Relaxed structures from a DFT study of a vacancy of In next to a vacancy of O in In2O3 (Ia-3)

They can include metastable forms and reference structures, such as a clean host or a free molecule. Learned potentials proposed many of the starting structures, and made any amorphous part.

A periodic cell (In63O95, charge -1), relaxed in HSE06:
158
Lattice="-10.1395 0 10.1395 -10.1395 0 -10.1395 0 -10.1395 -10.1395" pbc="T T T"
In -10.407 -10.037 -17.673
O -8.866 -9.027 -16.72
O -11.662 -8.937 -16.242
In -10.119 -7.584 -15.521
In -7.554 -9.791 -15.162
O -13.648 -8.944 -14.09
O -9.011 -8.565 -13.992
O -11.254 -6.635 -13.999
O -6.244 -9.053 -13.624
In -14.862 -10.129 -12.674
In -9.798 -10.136 -12.687
In -12.681 -7.599 -12.671
In -10.48 -5.086 -12.683
In -7.567 -7.628 -12.645
O -11.343 -9.034 -11.722
O -8.946 -6.188 -11.702
O -4.127 -8.434 -11.475
O -8.591 -8.95 -11.251
O -14.091 -8.569 -11.328
O -6.204 -6.62 -11.302
O -11.229 -3.525 -11.323
O -11.702 -6.268 -11.236
In -10.135 -7.609 -10.488
In -12.673 -9.796 -10.146
In -7.565 -5.458 -10.131
In -12.684 -4.727 -10.14
In -9.968 -2.68 -9.9
In -4.995 -7.673 -9.78
In -15.21 -7.606 -9.794
O -16.78 -8.956 -9.007
O -6.686 -8.961 -9.026
O -11.26 -8.573 -8.956
O -13.634 -6.257 -9.009
O -3.475 -6.228 -9.012
O -8.518 -3.917 -8.996
O -9.042 -6.622 -8.939
O -14.068 -3.512 -8.895
O -0.974 -8.599 -8.81
O -14.02 -9.023 -8.583
O -16.398 -6.193 -8.573
O -6.252 -6.205 -8.557
O -11.307 -3.777 -8.588
O -9.118 -1.164 -8.633
O -3.997 -8.888 -8.364
In -15.557 -10.13 -7.596
In -5.421 -10.133 -7.611
In -17.731 -7.597 -7.596
In -12.674 -7.613 -7.603
In -7.6 -7.61 -7.61
In -2.506 -7.65 -7.65
In -14.884 -5.11 -7.575
In -9.789 -5.067 -7.591
In -4.713 -5.092 -7.602
In -7.607 -2.532 -7.581
In -12.735 -2.654 -7.47
O -8.96 -9.015 -6.652
O -11.349 -6.143 -6.674
O -1.183 -6.191 -6.625
O -16.411 -3.965 -6.628
O -6.266 -3.955 -6.629
O -14.004 -1.161 -6.637
O -11.264 -1.544 -6.411
O -16.293 -8.567 -6.256
O -14.087 -6.66 -6.255
O -9.037 -3.485 -6.268
O -11.7 -8.935 -6.194
O -6.226 -8.564 -6.233
O -3.937 -6.618 -6.241
O -18.706 -6.267 -6.182
O -8.579 -6.247 -6.184
O -3.499 -3.867 -6.192
O -6.648 -1.195 -6.192
O -13.687 -3.926 -6.11
In -10.139 -7.597 -5.41
In -15.246 -2.533 -5.393
In -5.061 -2.536 -5.409
In -7.603 -9.783 -5.072
In -2.538 -5.417 -5.075
In -17.746 -4.743 -5.06
In -7.597 -4.728 -5.054
In -12.695 -0.322 -5.085
In -12.676 -5.454 -5.027
In -15.176 -7.641 -4.68
In -5.07 -7.597 -4.736
In -10.139 -2.529 -4.736
O -13.615 -8.957 -3.967
O -11.701 -3.852 -3.982
O -8.58 -1.198 -3.965
O -8.981 -8.557 -3.913
O -11.246 -6.61 -3.894
O -16.769 -6.279 -3.946
O -6.632 -6.26 -3.944
O -1.577 -3.886 -3.935
O -16.323 -3.522 -3.868
O -6.182 -3.505 -3.869
O -14.1 -1.56 -3.885
O -3.952 -1.566 -3.901
O -11.334 -1.109 -3.573
O -6.251 -9.021 -3.492
O -14.006 -6.185 -3.493
O -3.875 -6.194 -3.496
O -19.085 -3.958 -3.507
O -8.947 -3.95 -3.506
In -9.803 -10.114 -2.565
In -17.722 -2.533 -2.564
In -12.678 -2.535 -2.552
In -12.681 -7.648 -2.455
In -7.608 -7.606 -2.529
In -15.548 -5.102 -2.514
In -10.48 -5.087 -2.526
In -5.411 -5.079 -2.52
In -7.597 -2.531 -2.525
In -2.554 -2.521 -2.519
In -4.642 -0.001 -2.416
O -11.184 -8.875 -1.731
O -8.94 -6.195 -1.566
O -14.025 -3.942 -1.575
O -16.386 -1.122 -1.57
O -6.298 -1.105 -1.56
O -3.86 -4.033 -1.539
O -6.182 -6.643 -1.184
O -11.262 -3.481 -1.213
O -19.128 -1.578 -1.227
O -9.048 -1.565 -1.206
O -8.52 -8.964 -1.12
O -11.697 -6.226 -1.097
O -16.791 -3.869 -1.111
O -6.626 -3.875 -1.104
O -3.521 -1.308 -1.123
O -13.638 -1.191 -1.127
In -10.191 -7.681 -0.323
In -15.221 -2.538 -0.349
In -5.043 -2.515 -0.34
In -7.623 -5.423 -0.013
In -12.679 -4.715 -0.005
In -7.608 -0.354 -0.001
In -17.742 -0.335 -0.021
In -10.147 -2.535 0.338
O -8.581 -3.881 1.11
O -11.711 -1.188 1.11
O -9.009 -6.641 1.187
O -14.115 -3.478 1.192
O -16.395 -1.563 1.189
O -6.187 -1.591 1.209
O -11.337 -3.941 1.562
O -8.954 -1.129 1.565
In -9.804 -5.084 2.52
In -12.681 -2.529 2.529
In -7.61 -2.544 2.53
In -10.484 0.001 2.531
O -14.023 -1.111 3.483
O -9.028 -3.514 3.876
O -11.259 -1.563 3.867
O -6.631 -1.193 3.955
In -12.677 -0.345 5.077
In -10.15 -2.541 5.412
O -8.565 -1.192 6.174
O -11.32 -1.143 6.62

A periodic cell (In63O95, charge -1), relaxed in DD-r2SCAN (23.2% exact exchange):
158
Lattice="-10.079 0 10.079 -10.079 0 -10.079 0 -10.079 -10.079" pbc="T T T"
In -10.348 -9.979 -17.568
O -8.812 -8.977 -16.622
O -11.593 -8.88 -16.143
In -10.058 -7.539 -15.429
In -7.507 -9.732 -15.07
O -13.568 -8.886 -14.009
O -8.957 -8.512 -13.907
O -11.185 -6.597 -13.914
O -6.205 -9.003 -13.54
In -14.776 -10.067 -12.599
In -9.741 -10.075 -12.612
In -12.606 -7.552 -12.596
In -7.519 -7.584 -12.567
In -10.416 -5.057 -12.609
O -11.278 -8.981 -11.653
O -8.89 -6.149 -11.632
O -4.103 -8.379 -11.407
O -14.01 -8.516 -11.263
O -11.159 -3.505 -11.26
O -8.539 -8.896 -11.181
O -6.164 -6.578 -11.234
O -11.632 -6.232 -11.167
In -10.074 -7.563 -10.425
In -12.598 -9.736 -10.085
In -7.522 -5.423 -10.07
In -12.608 -4.699 -10.08
In -9.912 -2.659 -9.844
In -15.121 -7.559 -9.738
In -4.966 -7.624 -9.72
O -16.681 -8.899 -8.957
O -6.647 -8.903 -8.976
O -13.554 -6.222 -8.959
O -3.456 -6.188 -8.96
O -11.191 -8.52 -8.901
O -8.994 -6.581 -8.884
O -8.468 -3.89 -8.945
O -0.966 -8.545 -8.759
O -13.99 -3.492 -8.841
O -9.06 -1.154 -8.583
O -13.936 -8.971 -8.532
O -16.304 -6.152 -8.524
O -6.218 -6.163 -8.504
O -11.242 -3.752 -8.539
O -3.971 -8.834 -8.311
In -15.464 -10.069 -7.55
In -10.422 -10.077 -7.564
In -5.391 -10.072 -7.567
In -17.627 -7.551 -7.552
In -12.601 -7.567 -7.557
In -7.556 -7.562 -7.564
In -2.49 -7.599 -7.605
In -4.687 -5.058 -7.556
In -14.798 -5.078 -7.531
In -9.734 -5.033 -7.548
In -7.563 -2.515 -7.537
In -12.662 -2.632 -7.431
O -8.905 -8.962 -6.613
O -1.178 -6.15 -6.586
O -11.287 -6.1 -6.637
O -16.318 -3.944 -6.59
O -6.232 -3.932 -6.591
O -13.923 -1.15 -6.599
O -11.196 -1.536 -6.374
O -11.631 -8.878 -6.154
O -16.194 -8.514 -6.22
O -6.187 -8.513 -6.2
O -14.008 -6.619 -6.22
O -3.916 -6.577 -6.207
O -3.478 -3.84 -6.151
O -8.987 -3.462 -6.234
O -6.608 -1.189 -6.152
O -18.594 -6.231 -6.144
O -8.531 -6.21 -6.145
O -13.608 -3.898 -6.074
In -10.081 -7.55 -5.378
In -15.156 -2.518 -5.361
In -5.031 -2.518 -5.375
In -12.623 -0.317 -5.057
In -7.559 -9.724 -5.044
In -12.602 -5.417 -5
In -2.522 -5.383 -5.046
In -17.641 -4.717 -5.029
In -7.554 -4.698 -5.026
In -15.086 -7.594 -4.652
In -5.041 -7.55 -4.711
In -10.081 -2.51 -4.711
O -11.634 -3.824 -3.963
O -13.532 -8.898 -3.947
O -8.932 -8.505 -3.889
O -11.178 -6.568 -3.87
O -16.67 -6.244 -3.924
O -6.594 -6.222 -3.926
O -1.566 -3.86 -3.915
O -3.931 -1.555 -3.871
O -14.021 -1.548 -3.86
O -8.529 -1.191 -3.946
O -16.222 -3.503 -3.843
O -6.144 -3.482 -3.845
O -11.27 -1.097 -3.552
O -6.218 -8.968 -3.473
O -3.851 -6.153 -3.476
O -13.921 -6.142 -3.471
O -18.968 -3.937 -3.486
O -8.893 -3.925 -3.487
In -9.744 -10.054 -2.551
In -7.565 -7.558 -2.517
In -15.456 -5.07 -2.498
In -10.418 -5.052 -2.512
In -5.379 -5.046 -2.508
In -17.616 -2.517 -2.55
In -12.604 -2.517 -2.538
In -7.551 -2.514 -2.512
In -2.536 -2.505 -2.502
In -12.605 -7.597 -2.442
In -4.61 0 -2.399
O -11.121 -8.822 -1.725
O -8.886 -6.152 -1.559
O -13.941 -3.917 -1.565
O -16.292 -1.11 -1.561
O -6.258 -1.096 -1.552
O -3.835 -4.008 -1.532
O -6.143 -6.602 -1.182
O -11.193 -3.456 -1.209
O -19.018 -1.566 -1.224
O -8.995 -1.555 -1.202
O -8.47 -8.904 -1.112
O -11.627 -6.186 -1.089
O -16.693 -3.841 -1.101
O -6.587 -3.849 -1.096
O -3.493 -1.299 -1.106
O -13.559 -1.184 -1.118
In -10.132 -7.631 -0.324
In -15.132 -2.519 -0.345
In -5.014 -2.5 -0.337
In -7.578 -5.389 -0.015
In -12.605 -4.683 -0.005
In -7.561 -0.351 -0.002
In -17.639 -0.33 -0.02
In -10.086 -2.518 0.335
O -8.531 -3.854 1.1
O -11.642 -1.182 1.1
O -8.959 -6.601 1.18
O -14.034 -3.454 1.189
O -16.294 -1.551 1.183
O -6.15 -1.581 1.203
O -11.272 -3.919 1.553
O -8.9 -1.118 1.555
In -9.747 -5.053 2.503
In -12.605 -2.513 2.515
In -7.567 -2.529 2.516
O -13.937 -1.099 3.465
O -11.189 -1.552 3.842
O -8.978 -3.494 3.85
O -6.595 -1.189 3.933
In -12.6 -0.341 5.048
In -10.089 -2.526 5.378
O -8.514 -1.188 6.132
O -11.254 -1.133 6.58

A periodic cell (In63O95, charge -1), relaxed in r2SCAN:
158
Lattice="-10.1569 0 10.1569 -10.1569 0 -10.1569 0 -10.1569 -10.1569" pbc="T T T"
In -10.432 -10.056 -17.705
O -8.883 -9.044 -16.751
O -11.686 -8.95 -16.271
In -10.136 -7.597 -15.55
In -7.567 -9.805 -15.188
O -13.672 -8.956 -14.116
O -9.026 -8.576 -14.016
O -11.273 -6.648 -14.024
O -6.252 -9.07 -13.644
In -9.815 -10.153 -12.709
In -14.89 -10.145 -12.696
In -12.703 -7.61 -12.694
In -7.578 -7.641 -12.665
In -10.497 -5.095 -12.707
In -4.645 -10.156 -12.576
O -11.363 -9.049 -11.744
O -8.96 -6.198 -11.724
O -4.133 -8.443 -11.496
O -8.604 -8.966 -11.269
O -14.117 -8.58 -11.349
O -6.213 -6.631 -11.32
O -11.724 -6.279 -11.256
O -11.249 -3.53 -11.346
In -10.152 -7.621 -10.507
In -12.696 -9.811 -10.163
In -12.705 -4.734 -10.157
In -7.581 -5.463 -10.148
In -9.993 -2.677 -9.918
In -5.006 -7.683 -9.798
In -15.238 -7.617 -9.812
O -16.811 -8.968 -9.025
O -6.698 -8.972 -9.045
O -11.279 -8.585 -8.971
O -9.061 -6.633 -8.954
O -13.658 -6.268 -9.026
O -3.482 -6.238 -9.029
O -8.534 -3.919 -9.013
O -14.096 -3.516 -8.912
O -0.979 -8.612 -8.83
O -14.045 -9.039 -8.596
O -16.429 -6.2 -8.589
O -6.265 -6.213 -8.57
O -11.328 -3.785 -8.602
O -9.129 -1.162 -8.646
O -3.995 -8.912 -8.39
In -2.512 -7.661 -7.664
In -10.503 -10.155 -7.623
In -15.584 -10.147 -7.609
In -5.431 -10.148 -7.626
In -17.763 -7.61 -7.61
In -12.698 -7.625 -7.616
In -7.614 -7.62 -7.624
In -14.91 -5.116 -7.589
In -9.808 -5.072 -7.606
In -4.723 -5.098 -7.615
In -7.623 -2.532 -7.595
In -12.758 -2.649 -7.491
O -8.974 -9.03 -6.665
O -11.371 -6.151 -6.687
O -14.032 -1.158 -6.652
O -1.186 -6.201 -6.639
O -16.442 -3.972 -6.642
O -6.278 -3.96 -6.644
O -11.283 -1.548 -6.416
O -16.321 -8.579 -6.267
O -14.114 -6.672 -6.266
O -3.944 -6.633 -6.256
O -9.054 -3.489 -6.28
O -11.722 -8.949 -6.204
O -6.235 -8.577 -6.248
O -18.737 -6.277 -6.193
O -8.594 -6.257 -6.195
O -3.504 -3.872 -6.201
O -6.661 -1.196 -6.201
O -13.71 -3.928 -6.123
In -10.158 -7.608 -5.421
In -15.273 -2.537 -5.404
In -5.07 -2.538 -5.418
In -7.617 -9.799 -5.083
In -2.542 -5.426 -5.085
In -17.777 -4.751 -5.068
In -7.612 -4.734 -5.065
In -12.719 -0.322 -5.095
In -12.699 -5.459 -5.038
In -15.203 -7.653 -4.688
In -5.08 -7.609 -4.746
In -10.158 -2.531 -4.745
O -13.634 -8.968 -3.975
O -16.799 -6.29 -3.954
O -6.646 -6.27 -3.955
O -11.724 -3.857 -3.99
O -8.593 -1.199 -3.974
O -9 -8.569 -3.919
O -11.266 -6.624 -3.898
O -1.581 -3.89 -3.943
O -16.349 -3.527 -3.874
O -6.192 -3.508 -3.876
O -14.127 -1.562 -3.891
O -3.962 -1.567 -3.902
O -11.356 -1.107 -3.575
O -6.265 -9.036 -3.499
O -14.029 -6.191 -3.497
O -3.882 -6.201 -3.502
O -19.117 -3.965 -3.511
O -8.963 -3.955 -3.511
In -9.822 -10.13 -2.57
In -17.754 -2.536 -2.569
In -12.701 -2.537 -2.557
In -12.701 -7.657 -2.462
In -7.623 -7.616 -2.536
In -15.576 -5.108 -2.518
In -10.499 -5.092 -2.531
In -5.421 -5.085 -2.526
In -7.609 -2.534 -2.531
In -2.558 -2.523 -2.521
O -11.215 -8.9 -1.726
O -8.957 -6.203 -1.571
O -14.049 -3.946 -1.579
O -16.418 -1.119 -1.574
O -6.304 -1.105 -1.565
O -3.866 -4.037 -1.545
O -6.192 -6.654 -1.19
O -11.281 -3.483 -1.216
O -19.165 -1.578 -1.231
O -9.063 -1.568 -1.209
O -8.537 -8.974 -1.122
O -11.718 -6.236 -1.098
O -16.823 -3.873 -1.112
O -6.64 -3.88 -1.106
O -3.514 -1.301 -1.111
O -13.662 -1.192 -1.128
In -10.209 -7.692 -0.325
In -15.249 -2.539 -0.349
In -5.05 -2.517 -0.343
In -7.636 -5.431 -0.015
In -12.703 -4.72 -0.005
In -7.62 -0.354 -0.002
In -17.776 -0.333 -0.02
In -10.164 -2.538 0.339
O -8.596 -3.885 1.11
O -11.733 -1.19 1.11
O -9.027 -6.654 1.188
O -14.141 -3.482 1.196
O -16.421 -1.564 1.191
O -6.198 -1.593 1.21
O -11.358 -3.948 1.567
O -8.97 -1.128 1.569
In -9.822 -5.092 2.523
In -12.703 -2.532 2.534
In -7.625 -2.547 2.535
O -14.046 -1.11 3.49
O -9.046 -3.518 3.882
O -11.277 -1.566 3.873
O -6.646 -1.195 3.962
In -12.698 -0.344 5.086
In -10.168 -2.545 5.421
O -8.58 -1.194 6.183
O -11.341 -1.142 6.632
